Relaxed point defects in Be3SiPS2Cl3 (I212121)

Each is one defect in a periodic cell, named by the atoms that it adds and removes. Nearby atoms may have rearranged, and its site needn't be the most stable one. Unless it was free, the lattice is the bulk crystal's, which may come from another functional.

One Cl vacancy (Be18Cl17P6S12Si6, charge +1), relaxed in r2SCAN+rVV10:
59
Lattice="-10.3054 0 0 -5.1527 -7.4139 7.1968 -5.1527 7.4139 7.1968" pbc="T T T"
S -1.31 0.08 1.046
Cl -6.582 -0.16 1.26
Si -10.329 1.203 2.309
Be -7.801 -1.385 2.369
Be -2.497 -1.105 2.359
P -11.619 -2.475 3.588
Cl -6.602 -2.466 3.625
P -8.99 -0.008 3.597
Cl -3.697 0.002 3.613
P -11.606 2.497 3.573
Cl -6.58 2.454 3.599
Be -12.741 -3.876 4.811
Be -7.822 -3.561 4.847
Be -12.789 1.162 4.788
Si -10.305 -1.249 4.873
Be -7.825 1.341 4.864
Si -10.296 3.716 4.886
Cl -6.609 -4.799 5.948
Cl -13.993 2.346 5.935
Cl -6.598 5.082 5.939
Cl -13.974 -2.67 6.019
Cl -6.613 0.135 5.952
S -11.589 -0.038 6.12
S -8.995 2.57 6.135
S -11.592 4.861 6.13
S -11.581 -5.032 6.164
S -9.033 -2.373 6.165
Be -13.178 -1.081 6.798
Be -12.836 -6.42 7.193
Be -7.728 -5.975 7.19
Be -7.746 -1.025 7.204
Be -12.869 3.52 7.194
Be -7.719 3.919 7.201
S -6.453 -2.376 8.228
S -6.447 2.569 8.245
S -14.145 -5.068 8.257
S -14.153 -0.061 8.261
S -14.147 4.857 8.25
Cl -8.844 -4.799 8.447
Cl -8.843 0.159 8.448
Cl -11.742 2.343 8.439
Cl -8.849 5.085 8.444
Be -7.641 -3.557 9.545
Si -15.466 -1.244 9.483
Si -15.444 3.704 9.497
Be -12.926 1.132 9.568
Be -7.624 1.377 9.558
Be -13.202 -4.143 9.809
Cl -11.728 -0.042 10.74
P -14.116 -2.468 10.767
Cl -8.849 -2.464 10.777
P -16.755 0.001 10.791
P -14.128 2.48 10.798
Cl -8.833 2.468 10.81
Be -17.939 -1.371 12.015
Be -12.931 -1.096 12.019
Si -15.433 1.235 12.085
Cl -19.134 -0.144 13.144
S -14.133 0.083 13.324

One Cl vacancy (Be48Cl47P16S32Si16, charge -1), relaxed in r2SCAN+rVV10:
159
Lattice="-10.3054 -9.8852 0 10.3054 -9.8852 0 0 0 14.3936" pbc="T T T"
Be -2.578 -13.377 0.006
Be 2.585 -8.862 -0.001
Be -7.751 -8.809 0.003
Be -2.572 -8.434 0.003
Be 7.724 -8.444 0.002
Be -2.578 -3.506 -0.001
Be 2.501 -14.296 0.46
S 1.261 -17.37 0.997
S 1.323 -12.51 1.04
S 8.989 -9.789 1.049
S 1.305 -7.508 1.048
S 1.304 -2.555 1.049
S -1.315 -14.706 1.063
S -1.301 -9.785 1.054
S -1.289 -4.846 1.051
Cl -3.699 -12.188 1.248
Cl -6.624 -10.016 1.235
Cl -3.681 -7.254 1.25
Cl 6.609 -7.253 1.246
Cl 3.687 -5.086 1.243
Cl 6.622 -12.212 1.254
Cl 3.688 -10.031 1.253
Be 2.494 -15.945 2.058
Si 0.01 -18.511 2.272
Si -0.004 -13.56 2.322
Be 2.475 -11.301 2.338
Si 0.009 -8.651 2.304
Si 0.006 -3.698 2.302
Be -2.479 -15.914 2.366
Be -7.824 -11.231 2.358
Be -2.488 -10.971 2.374
Be 7.824 -10.974 2.357
Be 2.479 -6.312 2.362
Be -2.472 -6.035 2.364
Cl -6.608 -7.29 3.444
P 1.328 -14.828 3.53
P -1.292 -17.28 3.583
Cl -3.704 -14.816 3.601
Cl 3.717 -12.376 3.561
Cl -6.606 -12.349 3.581
P -1.326 -12.341 3.607
Cl -3.701 -9.86 3.594
P 1.314 -9.899 3.585
Cl 6.615 -9.877 3.598
P -8.985 -9.846 3.573
P -1.298 -7.412 3.594
Cl 3.693 -7.411 3.592
Cl -3.675 -4.928 3.593
P 1.314 -4.933 3.596
P -1.287 -2.447 3.592
Be -7.766 -8.401 4.706
Be -2.485 -13.724 4.839
Be 2.482 -13.471 4.777
Be -2.479 -8.776 4.828
Be 7.84 -8.763 4.811
Be 2.483 -8.524 4.817
Be -2.461 -3.827 4.819
Be 2.49 -3.555 4.821
Si 0.023 -16.018 4.851
Si 0 -11.118 4.887
Si 0.008 -6.175 4.885
Si 0.026 -1.203 4.874
Cl 3.7 -14.66 5.931
Cl 6.631 -12.496 5.939
Cl -6.596 -9.675 5.885
Cl 3.693 -9.74 5.939
Cl 6.618 -7.559 5.943
Cl -3.679 -7.543 5.942
Cl 3.691 -4.789 5.945
Cl -3.697 -12.486 5.951
S 1.337 -17.174 6.086
S -1.31 -14.922 6.139
S 1.314 -12.266 6.119
S -1.296 -9.968 6.141
S 9.015 -9.964 6.129
S 1.307 -7.322 6.136
S -1.287 -5.028 6.137
S 1.327 -2.344 6.13
Be -7.697 -10.861 7.149
Be -2.571 -16.259 7.185
Be 2.584 -15.842 7.171
Be -2.574 -11.311 7.194
Be 7.742 -11.31 7.187
Be 2.583 -10.929 7.189
Be -2.569 -6.368 7.195
Be 2.581 -5.977 7.193
S -3.854 -14.92 8.246
S -6.448 -12.229 8.232
S 6.458 -9.978 8.248
S -6.443 -7.3 8.239
S -3.838 -5.026 8.25
S 3.859 -12.261 8.253
S -3.844 -9.961 8.251
S 3.849 -7.326 8.254
Cl -1.467 -17.443 8.446
Cl 1.474 -14.673 8.442
Cl -1.466 -12.495 8.446
Cl -8.818 -9.707 8.417
Cl 1.47 -9.746 8.443
Cl -1.457 -7.551 8.447
Cl 1.472 -4.784 8.436
Cl -1.456 -2.607 8.443
Si -5.15 -11.099 9.501
Si 5.161 -11.122 9.51
Si -5.148 -6.163 9.504
Si 5.153 -6.178 9.497
Be 2.683 -3.551 9.545
Be -2.675 -13.723 9.559
Be 2.682 -13.459 9.578
Be -2.671 -8.77 9.57
Be 7.631 -8.781 9.562
Be -7.622 -8.487 9.555
Be 2.679 -8.537 9.577
Be -2.666 -3.832 9.567
Cl 1.469 -17.295 10.788
Cl -1.467 -14.824 10.792
P 3.858 -14.824 10.805
Cl 1.482 -12.362 10.815
P 6.461 -12.363 10.801
P -3.847 -12.345 10.79
P -6.454 -9.862 10.795
Cl -1.457 -9.875 10.797
P 3.84 -9.915 10.818
Cl 8.844 -9.878 10.796
P -3.845 -7.4 10.801
Cl 1.466 -7.419 10.797
P 6.453 -7.411 10.796
Cl -1.444 -4.937 10.792
P 3.847 -4.935 10.785
Cl 1.469 -2.458 10.78
Be 2.661 -16.178 12.049
Be -2.678 -15.924 12.028
Be -7.631 -11.236 12.019
Be -2.677 -10.97 12.029
Be 7.631 -10.988 12.024
Be 2.677 -6.311 12.023
Be -2.663 -6.03 12.031
Si -5.154 -13.582 12.081
Si 5.14 -13.575 12.124
Be 2.723 -11.34 12.113
Si 5.153 -8.66 12.084
Si -5.163 -8.618 12.104
Cl -1.476 -17.145 13.142
Cl 1.46 -14.98 13.127
Cl -1.47 -12.194 13.144
Cl -8.838 -10.02 13.13
Cl -1.448 -7.263 13.144
Cl 1.466 -5.086 13.141
Cl -1.461 -2.324 13.145
Cl 1.486 -10.05 13.155
S -3.857 -14.723 13.338
S -6.456 -12.441 13.332
S -3.852 -9.772 13.342
S 6.457 -9.789 13.338
S 3.854 -7.507 13.331
S -3.836 -4.853 13.342
S 3.851 -12.551 13.421
S -6.442 -7.464 13.374
Be 2.576 -3.899 14.39

One Cl vacancy (Be48Cl47P16S32Si16, atomic moments summing to 0.3 μB), relaxed in r2SCAN+rVV10:
159
Lattice="-10.3054 -9.8852 0 10.3054 -9.8852 0 0 0 14.3936" pbc="T T T"
Be 7.738 -8.457 0.01
Be -2.574 -8.441 0
Be -2.582 -3.492 0.002
S 1.291 -17.419 1.008
S -1.295 -14.738 1.029
S 1.288 -12.411 1.046
S -1.295 -9.788 1.044
S 1.303 -7.495 1.044
S -1.307 -4.84 1.046
S 1.3 -2.561 1.046
S 8.996 -9.791 1.055
Cl -3.682 -12.208 1.236
Cl 6.604 -12.204 1.24
Cl -6.615 -10.041 1.243
Cl 3.704 -10.008 1.228
Cl -3.693 -7.26 1.243
Cl 6.612 -7.259 1.23
Cl 3.691 -5.086 1.239
Si 0.02 -18.514 2.328
Si 0.003 -13.614 2.296
Si 0.008 -8.646 2.296
Si -0.004 -3.698 2.301
Be -2.486 -15.931 2.361
Be -7.833 -11.256 2.375
Be 2.514 -11.23 2.355
Be -2.472 -10.992 2.36
Be 7.819 -10.965 2.351
Be 2.483 -6.303 2.364
Be -2.479 -6.038 2.361
Be 2.117 -16.631 2.708
P 1.362 -14.839 3.531
Cl 3.723 -12.389 3.524
P -1.314 -17.288 3.583
Cl -3.689 -14.82 3.587
Cl -6.608 -12.353 3.595
P -1.299 -12.372 3.586
P -8.99 -9.882 3.611
Cl -3.681 -9.889 3.59
P 1.316 -9.883 3.588
Cl 6.604 -9.875 3.592
Cl -6.566 -7.458 3.604
P -1.3 -7.412 3.59
Cl 3.696 -7.405 3.591
Cl -3.697 -4.944 3.589
P 1.308 -4.932 3.594
P -1.318 -2.463 3.587
Si 0.049 -16.07 4.823
Be -2.461 -13.755 4.843
Be 2.504 -13.466 4.786
Be -2.469 -8.79 4.823
Be 7.824 -8.77 4.816
Be -7.83 -8.509 4.842
Be 2.487 -8.506 4.823
Be -2.482 -3.838 4.819
Be 2.481 -3.556 4.83
Si 0.012 -11.134 4.872
Si 0.002 -6.172 4.884
Si 0.003 -1.242 4.881
Cl 3.697 -14.675 5.937
Cl -3.672 -12.502 5.941
Cl 6.617 -12.503 5.943
Cl 3.697 -9.739 5.934
Cl -3.681 -7.568 5.943
Cl 6.622 -7.556 5.948
Cl 3.693 -4.783 5.943
Cl -6.605 -9.748 5.975
S 1.306 -17.194 6.148
S -1.281 -14.939 6.131
S 1.329 -12.274 6.111
S -1.282 -9.985 6.13
S 9.008 -9.975 6.129
S 1.305 -7.314 6.137
S -1.304 -5.034 6.137
S 1.3 -2.376 6.149
Be -2.553 -16.254 7.177
Be 2.565 -15.852 7.182
Be -2.563 -11.325 7.188
Be 7.74 -11.317 7.179
Be -7.729 -10.913 7.2
Be 2.583 -10.92 7.176
Be -2.574 -6.381 7.189
Be 2.579 -5.961 7.185
S -3.837 -14.916 8.243
S 3.856 -12.261 8.244
S -3.839 -9.975 8.248
S 6.462 -9.974 8.238
S -6.462 -7.312 8.246
S 3.858 -7.307 8.23
S -3.854 -5.034 8.248
S -6.452 -12.256 8.257
Cl -1.455 -17.444 8.444
Cl 1.463 -14.665 8.447
Cl -1.45 -12.493 8.449
Cl 1.47 -9.74 8.431
Cl -1.462 -7.552 8.449
Cl 1.466 -4.789 8.443
Cl -1.463 -2.616 8.443
Cl -8.846 -9.73 8.455
Be 2.671 -13.447 9.549
Si -5.146 -11.111 9.501
Si 5.16 -11.112 9.486
Be 2.673 -8.491 9.533
Si -5.153 -6.18 9.494
Si 5.162 -6.17 9.488
Be -2.662 -13.723 9.554
Be -2.669 -8.779 9.561
Be 7.642 -8.778 9.552
Be -7.631 -8.512 9.561
Be -2.668 -3.841 9.555
Be 2.675 -3.565 9.561
Cl 1.469 -17.289 10.81
Cl -1.444 -14.822 10.791
P 3.843 -14.822 10.784
P -3.84 -12.351 10.79
P 6.46 -12.35 10.783
Cl 1.462 -12.341 10.798
P -6.454 -9.876 10.799
Cl -1.453 -9.871 10.797
P 3.86 -9.851 10.761
Cl 8.848 -9.884 10.788
P -3.847 -7.403 10.798
Cl 1.46 -7.402 10.773
P 6.47 -7.403 10.783
Cl -1.467 -4.934 10.804
P 3.853 -4.938 10.783
Cl 1.459 -2.467 10.79
Be 2.712 -16.217 12.012
Be -2.661 -15.924 12.019
Be -7.629 -11.258 12.02
Be 2.675 -11.183 11.974
Be -2.67 -10.976 12.018
Be 7.634 -10.976 12.021
Be 2.674 -6.304 12.009
Be -2.682 -6.032 12.032
Si -5.148 -13.589 12.08
Si 5.158 -13.592 12.064
Si -5.148 -8.639 12.094
Si 5.165 -8.635 12.074
Cl -1.46 -17.159 13.133
Cl -1.457 -12.202 13.134
Cl -8.837 -10.033 13.13
Cl 1.466 -10.002 13.122
Cl -1.469 -7.252 13.144
Cl 1.464 -5.087 13.13
Cl -1.473 -2.327 13.132
Cl 1.466 -15.003 13.188
S -3.844 -14.732 13.33
S -6.45 -12.45 13.333
S 3.859 -12.396 13.309
S -3.847 -9.785 13.339
S 6.453 -9.786 13.33
S 3.858 -7.492 13.322
S -6.444 -7.488 13.361
S -3.88 -4.84 13.352
Be 2.289 -13.458 14.028
Be -2.572 -13.388 14.384
Be -7.724 -8.869 14.39
Be 2.584 -8.823 14.382
Be 2.574 -3.907 14.388
